Relaxed structures from a DFT study of interstitial B at the extrinsic stacking fault on (111) in Cu (Fm-3m)

They can include metastable forms and reference structures, such as a clean host or a free molecule. Learned potentials proposed many of the starting structures, and made any amorphous part.

A guest at one site (BCu156), relaxed in r2SCAN:
157
Lattice="7.5852 -4.3793 0 0 8.7586 0 0 0 26.8477" pbc="T T T"
Cu 5.058 -2.919 2.052
Cu 1.264 -0.728 2.052
Cu 3.794 -0.73 2.052
Cu 6.321 -0.73 2.052
Cu 0.001 1.459 2.052
Cu 2.527 1.459 2.052
Cu 5.056 1.46 2.052
Cu 3.793 3.649 2.052
Cu 6.32 3.649 2.052
Cu 1.264 3.651 2.052
Cu 0.001 5.84 2.052
Cu 2.528 5.84 2.052
Cu 6.322 -3.649 4.108
Cu 2.528 -1.459 4.108
Cu 5.057 -1.46 4.11
Cu 1.264 0.73 4.113
Cu 3.792 0.73 4.108
Cu 6.321 0.73 4.107
Cu 0.001 2.919 4.108
Cu 2.528 2.919 4.108
Cu 5.057 2.92 4.11
Cu 1.264 5.11 4.11
Cu 3.793 5.109 4.107
Cu 0.001 7.3 4.108
Cu 6.321 -2.189 6.168
Cu 0 0 6.169
Cu 2.529 0 6.169
Cu 5.055 0.003 6.163
Cu 7.584 -0.002 6.163
Cu 1.264 2.19 6.169
Cu 3.793 2.19 6.168
Cu 6.324 2.19 6.163
Cu 2.53 4.377 6.163
Cu 5.059 4.382 6.163
Cu 1.264 6.569 6.168
Cu 3.79 6.569 6.163
Cu 5.052 -2.915 8.22
Cu 7.584 -2.918 8.226
Cu 3.797 -0.732 8.22
Cu 6.315 -0.727 8.22
Cu 2.53 1.461 8.226
Cu 5.062 1.464 8.22
Cu 6.317 3.647 8.22
Cu 1.264 3.654 8.22
Cu 3.799 3.652 8.22
Cu 0.001 5.833 8.22
Cu 2.528 5.833 8.22
Cu 1.264 8.027 8.226
Cu 2.549 -1.472 10.271
Cu 5.066 -1.465 10.305
Cu 1.264 0.73 10.278
Cu 3.814 0.719 10.271
Cu 6.321 0.73 10.291
Cu 0 2.944 10.271
Cu 2.529 2.944 10.271
Cu 5.048 2.915 10.305
Cu 7.565 2.907 10.271
Cu 1.264 5.12 10.305
Cu 3.793 5.109 10.291
Cu 6.3 5.098 10.271
Cu 7.485 -2.861 12.28
Cu 2.629 1.518 12.28
Cu 1.264 7.913 12.28
Cu 3.791 -0.729 12.382
Cu 6.301 -0.71 12.373
Cu 7.578 1.433 12.373
Cu 5.084 1.467 12.373
Cu 1.264 3.648 12.382
Cu 3.812 3.67 12.373
Cu 6.323 3.651 12.382
Cu 2.536 5.812 12.373
Cu 5.03 5.846 12.373
B 1.264 0.73 13.408
Cu 6.32 -2.188 14.455
Cu 5.08 -0.009 14.465
Cu 7.582 0.025 14.465
Cu 3.794 2.191 14.455
Cu 6.301 2.175 14.465
Cu 2.532 4.404 14.465
Cu 5.034 4.37 14.465
Cu 1.264 6.567 14.455
Cu 3.813 6.554 14.465
Cu 2.615 -0.05 14.57
Cu 1.264 2.29 14.57
Cu 7.498 4.329 14.57
Cu 6.339 -0.734 16.539
Cu 5.044 1.446 16.539
Cu 7.58 1.478 16.539
Cu 3.775 3.646 16.539
Cu 5.07 5.826 16.539
Cu 2.534 5.857 16.539
Cu 7.581 -2.917 16.58
Cu 3.827 -0.749 16.575
Cu 2.532 1.462 16.58
Cu 6.287 3.63 16.575
Cu 1.264 3.69 16.575
Cu 1.264 8.025 16.58
Cu 2.534 -1.457 18.618
Cu 5.07 -1.467 18.614
Cu 1.264 0.73 18.63
Cu 3.793 0.725 18.618
Cu 6.321 0.73 18.598
Cu 0.005 2.923 18.618
Cu 2.524 2.923 18.618
Cu 5.044 2.912 18.614
Cu 7.58 2.922 18.618
Cu 1.264 5.125 18.614
Cu 3.793 5.109 18.598
Cu 6.321 5.104 18.618
Cu 7.584 -4.38 20.679
Cu 3.794 -2.191 20.667
Cu 6.324 -2.191 20.673
Cu 2.53 0 20.679
Cu 5.059 -0.001 20.667
Cu 1.264 2.191 20.679
Cu 3.79 2.188 20.673
Cu 6.32 2.189 20.667
Cu 0 4.382 20.667
Cu 2.529 4.382 20.667
Cu 5.055 4.379 20.667
Cu 1.264 6.573 20.673
Cu 5.057 -2.919 22.727
Cu 1.264 -0.729 22.732
Cu 3.795 -0.731 22.729
Cu 6.321 -0.73 22.727
Cu 0 1.46 22.732
Cu 2.528 1.46 22.732
Cu 5.057 1.461 22.727
Cu 3.793 3.65 22.727
Cu 6.319 3.648 22.729
Cu 1.264 3.652 22.729
Cu 0.001 5.839 22.727
Cu 2.528 5.839 22.727
Cu 6.32 -3.65 24.785
Cu 2.53 -1.46 24.785
Cu 5.058 -1.46 24.788
Cu 1.264 0.73 24.789
Cu 3.794 0.73 24.785
Cu 6.321 0.73 24.784
Cu 0 2.921 24.785
Cu 2.529 2.921 24.785
Cu 5.056 2.919 24.788
Cu 7.584 2.919 24.785
Cu 1.264 5.111 24.788
Cu 3.793 5.109 24.784
Cu 3.793 -2.19 26.843
Cu 6.322 -2.19 26.843
Cu -0.001 0 26.842
Cu 2.529 0 26.842
Cu 5.058 0.001 26.843
Cu 1.264 2.191 26.842
Cu 3.792 2.189 26.843
Cu 6.321 2.189 26.843
Cu 0 4.38 26.843
Cu 2.529 4.38 26.843
Cu 5.056 4.38 26.843
Cu 1.264 6.57 26.843

A guest at one site (BCu156), relaxed in r2SCAN:
157
Lattice="7.5852 -4.3793 0 0 8.7586 0 0 0 26.8477" pbc="T T T"
Cu 5.056 -2.92 2.039
Cu 1.264 -0.73 2.035
Cu 3.791 -0.728 2.037
Cu 6.32 -0.734 2.037
Cu 0 1.458 2.035
Cu 2.53 1.459 2.039
Cu 5.06 1.459 2.037
Cu 1.266 3.645 2.037
Cu 6.322 3.649 2.035
Cu 3.795 3.651 2.037
Cu 0 5.837 2.039
Cu 2.525 5.839 2.037
Cu 6.32 -3.65 4.091
Cu 2.525 -1.459 4.093
Cu 5.047 -1.458 4.096
Cu 1.265 0.73 4.091
Cu 3.8 0.737 4.096
Cu 6.324 0.719 4.096
Cu 0 2.915 4.093
Cu 2.539 2.921 4.096
Cu 5.06 2.921 4.093
Cu 1.262 5.098 4.096
Cu 3.786 5.116 4.096
Cu 0 7.297 4.091
Cu 6.301 -2.178 6.138
Cu 0 -0.001 6.142
Cu 2.549 0.011 6.138
Cu 1.285 2.201 6.138
Cu 6.321 2.165 6.138
Cu 5.037 4.39 6.138
Cu 1.265 6.545 6.138
Cu 3.782 -2.184 6.174
Cu 5.057 -0.001 6.161
Cu 3.804 2.195 6.174
Cu 0 4.366 6.174
Cu 2.529 4.378 6.161
Cu 1.365 -0.789 8.144
Cu 0 1.575 8.144
Cu 6.221 3.591 8.144
Cu 5.058 -2.921 8.244
Cu 3.82 -0.737 8.238
Cu 6.313 -0.704 8.238
Cu 5.038 1.439 8.238
Cu 2.528 1.459 8.244
Cu 3.766 3.642 8.238
Cu 1.272 3.675 8.238
Cu 0 5.839 8.244
Cu 2.548 5.818 8.238
B 0 -0.001 9.273
Cu 2.53 -1.461 10.322
Cu 5.037 -1.445 10.331
Cu 3.816 0.739 10.331
Cu 6.318 0.704 10.331
Cu 0 2.92 10.322
Cu 2.549 2.934 10.331
Cu 5.056 2.918 10.322
Cu 1.268 5.083 10.331
Cu 3.769 5.118 10.331
Cu 6.234 -3.6 10.434
Cu 1.352 0.779 10.434
Cu 0 7.197 10.434
Cu 5.023 -2.901 12.439
Cu 1.268 -0.733 12.442
Cu 3.781 -0.717 12.403
Cu 6.316 -0.748 12.403
Cu 0 1.464 12.442
Cu 2.563 1.479 12.439
Cu 5.075 1.463 12.403
Cu 1.27 3.631 12.403
Cu 6.317 3.646 12.442
Cu 3.805 3.662 12.403
Cu 0 5.799 12.439
Cu 2.511 5.842 12.403
Cu 3.78 -2.183 14.482
Cu 6.316 -2.192 14.485
Cu 0 -0.001 14.495
Cu 2.53 0.005 14.485
Cu 5.057 -0.001 14.468
Cu 1.27 2.187 14.485
Cu 3.806 2.196 14.482
Cu 6.325 2.185 14.485
Cu 0 4.363 14.482
Cu 2.529 4.378 14.468
Cu 5.056 4.384 14.485
Cu 1.26 6.565 14.485
Cu 5.054 -2.919 16.544
Cu 1.266 -0.732 16.545
Cu 3.793 -0.728 16.544
Cu 6.319 -0.732 16.544
Cu 0 1.461 16.545
Cu 2.532 1.461 16.544
Cu 5.059 1.457 16.544
Cu 1.267 3.647 16.544
Cu 6.319 3.647 16.545
Cu 3.793 3.651 16.544
Cu 0 5.835 16.544
Cu 2.526 5.837 16.544
Cu 6.321 -3.65 18.598
Cu 2.529 -1.461 18.601
Cu 5.055 -1.461 18.601
Cu 1.265 0.729 18.598
Cu 3.794 0.731 18.601
Cu 6.322 0.728 18.601
Cu 0 2.919 18.601
Cu 2.53 2.919 18.601
Cu 5.057 2.919 18.601
Cu 1.264 5.107 18.601
Cu 3.792 5.11 18.601
Cu 0 7.297 18.598
Cu 3.793 -2.19 20.66
Cu 6.321 -2.19 20.656
Cu 0 -0.001 20.655
Cu 2.529 0 20.656
Cu 5.057 -0.001 20.657
Cu 1.265 2.189 20.656
Cu 3.793 2.189 20.66
Cu 6.321 2.188 20.656
Cu 0 4.378 20.66
Cu 2.529 4.378 20.657
Cu 5.057 4.379 20.656
Cu 1.264 6.567 20.656
Cu 5.058 -2.921 22.714
Cu 1.265 -0.731 22.712
Cu 3.793 -0.73 22.714
Cu 6.32 -0.731 22.714
Cu 0 1.46 22.712
Cu 2.528 1.459 22.714
Cu 5.058 1.458 22.714
Cu 1.265 3.648 22.714
Cu 3.793 3.65 22.714
Cu 6.321 3.648 22.712
Cu 0 5.839 22.714
Cu 2.528 5.838 22.714
Cu 6.322 -3.651 24.77
Cu 2.529 -1.461 24.771
Cu 5.057 -1.461 24.771
Cu 1.264 0.729 24.77
Cu 3.793 0.73 24.771
Cu 6.322 0.729 24.771
Cu 0 2.919 24.771
Cu 2.529 2.918 24.771
Cu 5.057 2.918 24.771
Cu 1.264 5.108 24.771
Cu 3.793 5.109 24.771
Cu 0 7.299 24.77
Cu 3.792 -2.19 26.83
Cu 6.321 -2.191 26.826
Cu 0 -0.001 26.828
Cu 2.528 0 26.826
Cu 5.057 -0.001 26.827
Cu 1.265 2.188 26.826
Cu 3.793 2.189 26.83
Cu 6.322 2.189 26.826
Cu 0 4.378 26.83
Cu 2.529 4.378 26.827
Cu 5.057 4.379 26.826
Cu 1.264 6.568 26.826

A guest at one site (BCu156), relaxed in r2SCAN:
157
Lattice="7.5852 -4.3793 0 0 8.7586 0 0 0 26.8477" pbc="T T T"
Cu 6.296 -2.183 0.006
Cu 5.059 -0.001 0.003
Cu 7.568 0.019 0.006
Cu 6.346 2.196 0.006
Cu 2.529 4.382 0.003
Cu 5.075 4.398 0.006
Cu 7.583 4.378 0.003
Cu 1.257 6.544 0.006
Cu 3.8 6.544 0.006
Cu 2.529 -0.112 0.1
Cu 1.167 2.246 0.1
Cu 3.89 2.246 0.1
Cu 5.057 -2.919 2.085
Cu 7.565 -2.931 2.108
Cu 3.813 -0.741 2.108
Cu 6.332 -0.736 2.073
Cu 5.077 1.449 2.108
Cu 2.529 1.46 2.106
Cu 6.31 3.643 2.073
Cu 1.264 3.673 2.108
Cu 3.793 3.673 2.108
Cu 0 5.839 2.085
Cu 2.529 5.852 2.073
Cu 1.245 8.017 2.108
Cu 5.067 -1.462 4.15
Cu 6.329 0.723 4.15
Cu 7.575 2.917 4.15
Cu 1.267 5.12 4.15
Cu 3.79 5.12 4.15
Cu 6.314 5.102 4.15
Cu 2.529 -1.455 4.153
Cu 1.263 0.729 4.156
Cu 3.794 0.729 4.156
Cu 0.004 2.918 4.153
Cu 2.529 2.921 4.156
Cu 5.053 2.918 4.153
Cu 3.794 -2.186 6.209
Cu 6.323 -2.192 6.209
Cu 2.529 0.001 6.212
Cu 5.058 0 6.207
Cu 1.265 2.19 6.212
Cu 3.792 2.19 6.212
Cu 6.319 2.187 6.209
Cu 0.004 4.379 6.209
Cu 2.529 4.381 6.207
Cu 5.053 4.379 6.209
Cu 7.584 4.379 6.207
Cu 1.263 6.573 6.209
Cu 5.057 -2.919 8.265
Cu 1.264 -0.729 8.266
Cu 3.793 -0.729 8.266
Cu 6.322 -0.73 8.262
Cu 0 1.459 8.266
Cu 2.529 1.46 8.265
Cu 5.057 1.459 8.266
Cu 1.265 3.65 8.266
Cu 3.792 3.65 8.266
Cu 6.321 3.649 8.262
Cu 0 5.839 8.265
Cu 2.529 5.84 8.262
Cu 6.321 -3.65 10.326
Cu 2.529 -1.46 10.326
Cu 5.058 -1.459 10.326
Cu 1.265 0.73 10.327
Cu 3.792 0.73 10.327
Cu 6.321 0.73 10.326
Cu 0 2.92 10.326
Cu 2.529 2.919 10.327
Cu 5.057 2.92 10.326
Cu 1.265 5.11 10.326
Cu 3.792 5.11 10.326
Cu 0 7.299 10.326
Cu 5.057 -2.919 12.386
Cu 1.264 -0.73 12.386
Cu 3.793 -0.73 12.386
Cu 6.321 -0.73 12.386
Cu 0 1.46 12.386
Cu 2.529 1.46 12.386
Cu 5.057 1.46 12.386
Cu 1.264 3.65 12.386
Cu 3.793 3.65 12.386
Cu 6.321 3.65 12.386
Cu 0 5.839 12.386
Cu 2.529 5.839 12.386
Cu 3.792 -2.19 14.446
Cu 6.321 -2.189 14.446
Cu 0 0 14.446
Cu 2.529 0.001 14.445
Cu 5.057 0 14.446
Cu 1.265 2.19 14.445
Cu 3.792 2.19 14.445
Cu 6.321 2.19 14.446
Cu 0 4.379 14.446
Cu 2.529 4.38 14.446
Cu 5.058 4.379 14.446
Cu 1.265 6.569 14.446
Cu 5.057 -2.919 16.508
Cu 1.265 -0.73 16.507
Cu 3.792 -0.73 16.507
Cu 6.321 -0.729 16.51
Cu 0 1.461 16.507
Cu 2.529 1.46 16.508
Cu 5.057 1.461 16.507
Cu 1.264 3.649 16.507
Cu 3.793 3.649 16.507
Cu 6.322 3.65 16.51
Cu 0 5.839 16.508
Cu 2.529 5.839 16.51
Cu 6.323 -3.646 18.564
Cu 5.053 -1.459 18.564
Cu 7.584 -1.459 18.565
Cu 1.265 0.73 18.561
Cu 3.792 0.73 18.561
Cu 6.319 0.733 18.564
Cu 2.529 2.919 18.561
Cu 5.058 2.92 18.565
Cu 1.263 5.106 18.564
Cu 3.794 5.106 18.564
Cu 0.004 7.299 18.564
Cu 2.529 7.298 18.565
Cu 6.314 -2.182 20.623
Cu 0.004 0.002 20.619
Cu 2.529 -0.001 20.617
Cu 5.053 0.002 20.619
Cu 7.575 0.003 20.623
Cu 1.263 2.191 20.617
Cu 3.794 2.191 20.617
Cu 6.329 2.197 20.623
Cu 2.529 4.375 20.619
Cu 5.067 4.382 20.623
Cu 1.267 6.559 20.623
Cu 3.79 6.559 20.623
Cu 5.057 -2.919 22.688
Cu 7.565 -2.908 22.664
Cu 3.793 -0.753 22.664
Cu 6.31 -0.723 22.7
Cu 2.529 1.46 22.666
Cu 5.077 1.471 22.664
Cu 1.245 3.661 22.664
Cu 3.813 3.661 22.664
Cu 6.332 3.656 22.7
Cu 0 5.839 22.688
Cu 2.529 5.826 22.7
Cu 1.264 8.006 22.664
Cu 1.167 0.674 24.672
Cu 3.89 0.674 24.672
Cu 2.529 3.032 24.672
Cu 5.075 -1.478 24.766
Cu 7.583 -1.458 24.77
Cu 6.346 0.724 24.766
Cu 5.059 2.921 24.77
Cu 7.568 2.901 24.766
Cu 1.257 5.134 24.766
Cu 3.8 5.134 24.766
Cu 6.296 5.103 24.766
Cu 2.529 7.297 24.77
B 2.529 1.46 25.81
